Relaxed structures: Rh(001) on HfO2(−111) (baddeleyite structure)

The metal film is strained to fit the substrate, and the learned potential PET-MAD placed it. DFT then relaxed the substrate's upper half and the film's two nearest planes, with the rest of the film rigid.

The substrate's slab alone (24 Hf and 48 O atoms), relaxed in r2SCAN+rVV10:
72
Lattice="-3.4801 6.5133 0 -9.9241 -6.5133 0 0 0 27.0288" pbc="T T F"
O -8.221 -4.924 5.5
O -4.999 1.59 5.5
O -8.753 2.442 5.941
O -2.051 2.442 5.941
O -6.738 -0.733 6.031
O -3.516 5.781 6.031
Hf -9.978 -5.011 6.378
O -9.831 -2.896 6.38
Hf -6.756 1.502 6.378
O -6.609 3.618 6.38
Hf -11.821 -2.125 6.647
Hf -5.119 -2.125 6.647
O -10.458 -0.54 6.684
O -3.756 -0.539 6.684
Hf -8.52 -1.416 6.925
Hf -10.348 1.513 6.936
Hf -3.646 1.513 6.936
Hf -5.298 5.097 6.925
O -7.07 -2.853 7.434
O -3.848 3.661 7.434
O -8.352 0.548 7.64
O -1.65 0.548 7.64
O -8.807 -5.068 7.983
O -5.585 1.445 7.983
O -11.586 -2.422 8.615
O -4.884 -2.422 8.615
O -8.805 -1.725 8.985
O -5.583 4.788 8.985
O -10.072 1.727 9.221
O -3.37 1.727 9.221
Hf -6.836 -2.6 9.527
Hf -3.614 3.913 9.527
O -6.632 -0.571 9.63
O -3.41 5.942 9.63
Hf -8.576 0.315 9.787
Hf -1.874 0.315 9.787
Hf -8.566 -5.53 9.957
Hf -5.344 0.984 9.957
O -10.512 -4.62 10.105
O -7.29 1.894 10.105
Hf -10.323 -2.583 10.23
Hf -7.101 3.931 10.23
O -10.528 -0.429 10.524
O -3.826 -0.429 10.524
O -8.339 -3.482 10.762
O -5.117 3.032 10.762
O -5.562 -2.775 11.138
O -2.34 3.739 11.138
O -8.329 -0.135 11.766
O -1.627 -0.135 11.766
O -8.781 -5.76 12.1
O -5.559 0.753 12.1
O -10.073 -2.35 12.325
O -6.851 4.163 12.325
Hf -8.617 -3.79 12.814
Hf -10.265 -0.206 12.821
Hf -3.563 -0.206 12.821
Hf -5.395 2.723 12.814
Hf -5.32 -3.08 13.105
O -10.161 1.847 13.067
O -3.459 1.847 13.067
Hf -2.098 3.433 13.105
O -7.309 -2.311 13.366
Hf -7.156 -0.193 13.368
Hf -0.454 -0.193 13.368
O -4.087 4.203 13.366
O -10.399 -4.479 13.71
O -7.177 2.035 13.71
O -11.867 -1.132 13.813
O -5.165 -1.132 13.813
O -8.912 -0.28 14.253
O -2.21 -0.279 14.253

The strained film alone (48 Rh atoms), relaxed in r2SCAN+rVV10:
48
Lattice="-3.4801 6.5133 0 -9.9241 -6.5133 0 0 0 27.0288" pbc="T T F"
Rh -10.59 -4.777 16.423
Rh -7.282 -2.606 16.423
Rh -9.806 -2.063 16.423
Rh -12.33 -1.521 16.423
Rh -3.974 -0.435 16.423
Rh -6.498 0.108 16.423
Rh -9.022 0.65 16.423
Rh -11.546 1.193 16.423
Rh -3.19 2.279 16.423
Rh -5.714 2.821 16.423
Rh -8.238 3.364 16.423
Rh -4.93 5.535 16.423
Rh -8.94 -3.692 18.249
Rh -11.464 -3.149 18.249
Rh -5.632 -1.521 18.249
Rh -8.156 -0.978 18.249
Rh -10.68 -0.435 18.249
Rh -13.204 0.107 18.249
Rh -2.324 0.65 18.249
Rh -4.848 1.193 18.249
Rh -7.372 1.736 18.249
Rh -9.896 2.278 18.249
Rh -4.064 3.907 18.249
Rh -6.588 4.45 18.249
Rh -10.594 -4.778 20.126
Rh -7.286 -2.607 20.126
Rh -9.81 -2.064 20.126
Rh -12.334 -1.522 20.126
Rh -3.978 -0.436 20.126
Rh -6.502 0.107 20.126
Rh -9.026 0.649 20.126
Rh -11.55 1.192 20.126
Rh -3.194 2.278 20.126
Rh -5.718 2.821 20.126
Rh -8.242 3.363 20.126
Rh -4.934 5.534 20.126
Rh -8.94 -3.693 22.02
Rh -11.464 -3.15 22.02
Rh -5.632 -1.522 22.02
Rh -8.156 -0.979 22.02
Rh -10.68 -0.436 22.02
Rh -13.204 0.107 22.02
Rh -2.324 0.649 22.02
Rh -4.848 1.192 22.02
Rh -7.372 1.735 22.02
Rh -9.896 2.278 22.02
Rh -4.064 3.906 22.02
Rh -6.588 4.449 22.02
